Relaxed structures: Fm-3m Yb(110) on Fm-3m SrO(100)

2 cells of Yb(110) on 3 of SrO(100), with [1-10] along [011]; the film is strained by +2.1% and −3.8% in the plane and −0.8% along its normal. The learned potential PET-MAD placed the film on the substrate, for up to three pairs of terminations. DFT then relaxed up to 6 Å on each side of the interface, with the rest of the substrate held and the rest of the film rigid, and the same atoms of each slab alone.

The interface (O21Sr21Yb14), relaxed in r2SCAN+rVV10:
56
Lattice="3.6408 0 0 0 10.9224 0 0 0 43.2" pbc="T T F"
Sr 3.64 0 6.729
Sr 3.64 3.641 6.729
Sr 3.64 7.282 6.729
O 1.819 1.816 6.8
O 1.819 5.457 6.8
O 1.819 9.098 6.8
O 3.639 0.001 9.281
Sr 1.821 1.822 9.279
O 3.639 3.642 9.281
Sr 1.821 5.463 9.279
O 3.639 7.283 9.281
Sr 1.821 9.104 9.279
Sr 0 0 11.861
O 1.82 1.82 11.861
Sr 0 3.641 11.861
O 1.82 5.461 11.861
Sr 0 7.282 11.861
O 1.82 9.102 11.861
O 0 0 14.435
Sr 1.82 1.82 14.435
O 0 3.641 14.435
Sr 1.82 5.461 14.435
O 0 7.282 14.435
Sr 1.82 9.102 14.435
Sr 0 0 17.01
O 1.82 1.82 17.01
Sr 0 3.641 17.01
O 1.82 5.461 17.01
Sr 0 7.282 17.01
O 1.82 9.102 17.01
Sr 1.821 1.82 19.504
O 0.001 3.68 19.585
Sr 1.821 5.452 19.62
Sr 1.821 9.111 19.62
O 0.001 10.883 19.585
O 0.001 7.281 19.679
O 1.822 1.82 21.873
Sr 0.001 0.144 22.144
Sr 0.001 3.496 22.144
Sr 0.002 7.281 22.247
O 1.822 5.399 22.334
O 1.822 9.163 22.334
Yb 1.824 5.235 24.611
Yb 1.824 9.327 24.612
Yb 0.021 1.819 26.215
Yb 0.009 7.28 26.735
Yb 1.85 4.468 28.265
Yb 1.85 10.092 28.265
Yb 0.041 1.819 30.037
Yb 0.041 7.28 30.037
Yb 1.863 4.546 32.032
Yb 1.863 10.008 32.032
Yb 0.04 1.811 33.945
Yb 0.04 7.272 33.945
Yb 1.859 4.54 35.908
Yb 1.859 10.001 35.908

The strained slab of Fm-3m Yb(110) alone (Yb14), relaxed in r2SCAN+rVV10:
14
Lattice="3.6408 0 0 0 10.9224 0 0 0 25.6" pbc="T T F"
Yb 1.857 4.546 7.422
Yb 1.857 10.008 7.422
Yb 0.036 1.816 9.237
Yb 0.036 7.277 9.237
Yb 1.858 4.548 11.013
Yb 1.858 10.009 11.013
Yb 0.039 1.818 12.786
Yb 0.039 7.279 12.786
Yb 1.862 4.546 14.782
Yb 1.862 10.007 14.782
Yb 0.038 1.81 16.695
Yb 0.038 7.271 16.695
Yb 1.858 4.539 18.657
Yb 1.858 10 18.657
